Relaxed surfaces of RhSbTe (P213)

Miller indices refer to the conventional cell with roughly a = 6.4 Å. A slab's termination, or an adsorbate's site, needn't be the most stable one. Unless it was free, the lattice is the bulk crystal's, which may come from another functional.

A (100) slab (8 Rh, 8 Sb and 8 Te atoms), relaxed in r2SCAN:
24
Lattice="6.4484 0 0 0 6.4484 0 0 0 25.6451" pbc="T T F"
Te 2.562 3.995 7.206
Sb 5.842 2.577 7.273
Rh 1.613 1.673 8.188
Rh 4.858 4.807 8.167
Te 4.065 0.826 8.704
Sb 0.835 5.665 8.773
Te 0.709 2.438 10.42
Sb 3.93 4.019 10.408
Rh 4.762 1.628 11.212
Rh 1.565 4.861 11.199
Sb 2.365 0.803 12.017
Te 5.583 5.656 12.01
Sb 5.589 2.422 13.628
Te 2.359 4.017 13.635
Rh 1.538 1.596 14.433
Rh 4.789 4.811 14.446
Te 3.933 0.786 15.226
Sb 0.706 5.654 15.237
Te 0.841 2.398 16.941
Sb 4.059 4.007 16.872
Rh 4.838 1.552 17.458
Rh 1.634 4.866 17.479
Sb 2.618 0.647 18.372
Te 5.786 5.678 18.439

A (210) slab (16 Rh, 16 Sb and 16 Te atoms), relaxed in r2SCAN:
48
Lattice="6.4484 0 0 0 14.4191 0 0 0 25.1634" pbc="T T F"
Sb 1.392 6.062 7.19
Sb 2.556 9.798 7.306
Te 2.544 1.176 7.801
Rh 1.506 3.616 7.8
Rh 4.844 10.886 7.798
Te 0.773 11.959 7.861
Te 5.501 3.319 8.43
Te 3.98 6.724 8.496
Rh 1.557 7.953 8.979
Rh 4.847 0.771 9.089
Sb 5.611 9.034 9.332
Sb 3.951 12.702 9.366
Sb 0.839 0.402 10.009
Sb 2.352 3.939 10.138
Rh 4.751 5.022 10.405
Rh 1.604 12.295 10.446
Te 0.718 6.156 10.793
Te 2.361 9.75 10.784
Te 4.043 1.072 11.504
Te 5.634 11.899 11.491
Rh 4.789 9.349 11.84
Rh 1.605 2.158 11.866
Sb 5.656 3.262 12.204
Sb 3.957 6.843 12.181
Sb 0.733 9.018 12.983
Sb 2.432 12.599 12.959
Rh 1.564 6.512 13.323
Rh 4.829 13.704 13.297
Te 0.819 0.37 13.659
Te 2.409 3.962 13.673
Te 5.585 6.111 14.379
Te 3.942 9.705 14.37
Rh 4.828 3.566 14.718
Rh 1.527 10.84 14.758
Sb 5.576 11.923 15.026
Sb 4.063 1.04 15.154
Sb 0.727 3.159 15.798
Sb 2.387 6.827 15.832
Rh 1.622 0.671 16.075
Rh 4.781 7.908 16.184
Te 0.756 9.137 16.667
Te 2.277 12.542 16.734
Te 3.998 3.902 17.302
Te 5.769 0.265 17.363
Rh 1.62 4.975 17.366
Rh 4.731 12.245 17.363
Sb 5.78 6.063 17.857
Sb 4.616 9.799 17.974

A (110) slab (12 Rh, 12 Sb and 12 Te atoms), relaxed in r2SCAN:
36
Lattice="6.4484 0 0 0 9.1195 0 0 0 27.9904" pbc="T T F"
Sb 1.379 2.28 7.3
Te 4.059 3.285 8.168
Sb 5.791 5.75 8.337
Rh 1.556 0.085 8.545
Rh 1.552 4.487 8.534
Te 5.52 0.039 9.202
Te 2.493 6.847 9.358
Rh 4.883 6.809 10.542
Rh 4.742 2.244 10.572
Te 0.676 3.408 10.626
Sb 2.346 1.142 10.689
Sb 3.956 4.555 11.643
Sb 0.798 6.864 11.688
Sb 5.59 1.134 12.84
Te 3.982 7.959 12.828
Rh 1.571 4.592 12.851
Rh 1.547 9.115 12.876
Te 2.368 2.289 14.027
Te 5.592 4.55 13.963
Rh 4.795 2.248 15.14
Rh 4.771 6.844 15.114
Sb 2.365 5.705 15.15
Te 0.757 8 15.162
Sb 0.732 2.285 16.348
Sb 4.023 9.095 16.303
Sb 5.57 5.698 17.301
Rh 1.658 0.031 17.449
Te 3.9 3.432 17.364
Rh 1.518 4.595 17.418
Te 5.717 9.113 18.633
Te 2.296 6.8 18.789
Rh 4.781 6.755 19.446
Rh 4.776 2.353 19.457
Sb 2.567 1.089 19.654
Te 0.835 3.554 19.822
Sb 4.603 4.56 20.69

A (111) slab (24 Rh, 24 Sb and 24 Te atoms), relaxed in r2SCAN with the first 30 atoms held:
72
Lattice="9.1195 0 0 0 15.7954 0 0 0 25.509" pbc="T T F"
Sb 1.126 3.282 10.893
Sb 6.84 5.282 10.893
Sb 1.154 7.231 10.893
Sb 5.685 11.18 10.893
Sb 2.28 13.179 10.893
Sb 5.714 15.129 10.893
Te 0 0 11.831
Te 4.56 7.898 11.831
Rh 2.28 1.338 12.291
Rh 6.82 1.305 12.291
Rh 0 5.265 12.26
Rh 4.579 5.254 12.291
Rh 2.261 9.203 12.291
Rh 6.84 9.236 12.291
Rh 0.019 13.152 12.291
Rh 4.56 13.163 12.26
Sb 4.56 2.633 12.731
Sb 0 10.53 12.731
Te 7.968 3.297 13.675
Te 2.28 5.252 13.675
Te 7.991 7.246 13.675
Te 3.409 11.195 13.675
Te 6.84 13.15 13.675
Te 3.431 15.144 13.675
Sb 6.84 0.017 14.616
Sb 1.154 1.966 14.616
Sb 5.685 5.915 14.616
Sb 2.28 7.914 14.616
Sb 5.714 9.864 14.616
Sb 1.126 13.813 14.616
Sb 5.948 0.693 7.427
Sb 6.752 10.093 7.463
Sb 0.297 13.091 7.501
Te 4.519 13.173 7.943
Te 0.013 5.301 8.013
Rh 8.941 10.678 8.611
Rh 6.916 14.479 8.61
Rh 4.678 2.489 8.658
Rh 9.053 2.73 8.712
Rh 2.288 6.499 8.729
Rh 6.924 6.652 8.724
Rh 4.587 10.552 8.671
Rh 2.243 14.454 8.663
Sb 0.016 0.092 8.972
Sb 4.582 7.879 8.972
Te 3.4 0.657 9.913
Te 6.858 2.622 9.941
Te 3.469 4.557 9.867
Te 2.226 10.532 9.864
Te 7.979 8.58 9.963
Te 7.949 12.543 10.037
Te 4.555 2.591 15.608
Te 9.11 10.55 15.661
Rh 0.031 0.015 15.942
Rh 2.271 3.996 15.857
Rh 6.863 3.962 15.913
Rh 4.55 7.876 15.932
Rh 9.065 7.864 15.889
Rh 2.29 11.86 15.939
Rh 6.793 11.851 16.017
Rh 4.588 15.773 15.957
Sb 0.028 5.274 16.403
Sb 4.554 13.183 16.485
Te 3.958 5.56 17.199
Te 2.276 0.045 17.435
Te 6.863 7.914 17.438
Te 7.953 2.004 17.454
Te 3.403 9.802 17.45
Te 8.007 13.883 17.467
Sb 5.976 0.031 18.156
Sb 6.085 10.612 18.171
Sb 2.389 13.091 18.282
